Relaxed surfaces of AuPd (P4/mmm)

Miller indices refer to the conventional cell with roughly a = 2.9 Å, c = 4.0 Å. A slab's termination, or an adsorbate's site, needn't be the most stable one. Unless it was free, the lattice is the bulk crystal's, which may come from another functional.

A (101) slab (7 Au and 7 Pd atoms), relaxed in r2SCAN:
14
Lattice="2.8417 0 0 0 4.908 0 0 0 28.1814" pbc="T T F"
Au 0 3.287 7.099
Pd 1.421 0.818 7.168
Au 0 1.617 9.465
Pd 1.421 4.064 9.453
Pd 1.421 2.422 11.775
Au 0 4.872 11.777
Pd 1.421 0.781 14.091
Au 0 3.235 14.091
Au 0 1.598 16.404
Pd 1.421 4.048 16.406
Pd 1.421 2.406 18.728
Au 0 4.853 18.716
Pd 1.421 0.744 21.014
Au 0 3.183 21.083

A (201) slab (24 Au and 24 Pd atoms), relaxed in r2SCAN:
48
Lattice="2.8417 0 0 0 16.9856 0 0 0 30.3472" pbc="T T F"
Au 0 16.903 7.198
Pd 1.421 14.6 7.888
Pd 1.421 6.022 7.954
Au 0 3.706 8.386
Au 0 12.304 8.47
Pd 1.421 1.417 9.071
Pd 1.421 10.002 9.154
Au 0 7.656 9.681
Au 0 16.049 9.886
Pd 1.421 5.195 10.477
Pd 1.421 13.68 10.549
Au 0 2.8 11.107
Au 0 11.328 11.194
Pd 1.421 0.472 11.845
Pd 1.421 8.953 11.791
Au 0 6.609 12.446
Au 0 15.094 12.552
Pd 1.421 4.229 13.106
Pd 1.421 12.729 13.211
Au 0 1.872 13.825
Au 0 10.358 13.845
Pd 1.421 7.997 14.472
Pd 1.421 16.501 14.541
Au 0 5.631 15.123
Au 0 14.142 15.224
Pd 1.421 3.273 15.807
Pd 1.421 11.777 15.876
Au 0 0.916 16.522
Au 0 9.415 16.502
Pd 1.421 7.045 17.136
Pd 1.421 15.544 17.241
Au 0 4.679 17.795
Au 0 13.164 17.901
Pd 1.421 2.316 18.502
Pd 1.421 10.821 18.556
Au 0 8.446 19.154
Au 0 16.973 19.24
Pd 1.421 6.093 19.798
Pd 1.421 14.579 19.871
Au 0 3.725 20.462
Au 0 12.118 20.666
Pd 1.421 9.772 21.193
Pd 1.421 1.371 21.276
Au 0 7.47 21.877
Au 0 16.068 21.961
Pd 1.421 13.752 22.393
Pd 1.421 5.174 22.459
Au 0 2.87 23.149

A (110) slab (8 Au and 8 Pd atoms), relaxed in r2SCAN:
16
Lattice="4.0017 0 0 0 4.0187 0 0 0 28.3455" pbc="T T F"
Au 0 2.009 7.143
Pd 2.001 0 7.192
Au 0 0 9.16
Pd 2.001 2.009 9.161
Pd 2.001 0 11.172
Au 0 2.009 11.167
Au 0 0 13.173
Pd 2.001 2.009 13.167
Pd 2.001 0 15.179
Au 0 2.009 15.173
Au 0 0 17.179
Pd 2.001 2.009 17.174
Pd 2.001 0 19.184
Au 0 2.009 19.185
Au 0 0 21.203
Pd 2.001 2.009 21.153

A (100) slab (12 Au and 12 Pd atoms), relaxed in r2SCAN:
24
Lattice="2.8417 0 0 0 8.0033 0 0 0 31.3299" pbc="T T F"
Pd 1.421 6.002 7.377
Au 0 0.062 8.516
Au 0 3.94 8.516
Pd 1.421 2.001 9.904
Pd 1.421 6.002 10.036
Au 0 0.033 11.396
Au 0 3.969 11.396
Pd 1.421 2.001 12.819
Pd 1.421 6.002 12.811
Au 0 0.001 14.244
Au 0 4.001 14.244
Pd 1.421 2.001 15.672
Pd 1.421 6.002 15.658
Au 0 -0.001 17.086
Au 0 4.002 17.086
Pd 1.421 2.001 18.518
Pd 1.421 6.002 18.511
Au 0 4.034 19.933
Au 0 7.971 19.933
Pd 1.421 2.001 21.294
Pd 1.421 6.002 21.426
Au 0 4.064 22.814
Au 0 7.941 22.814
Pd 1.421 2.001 23.953
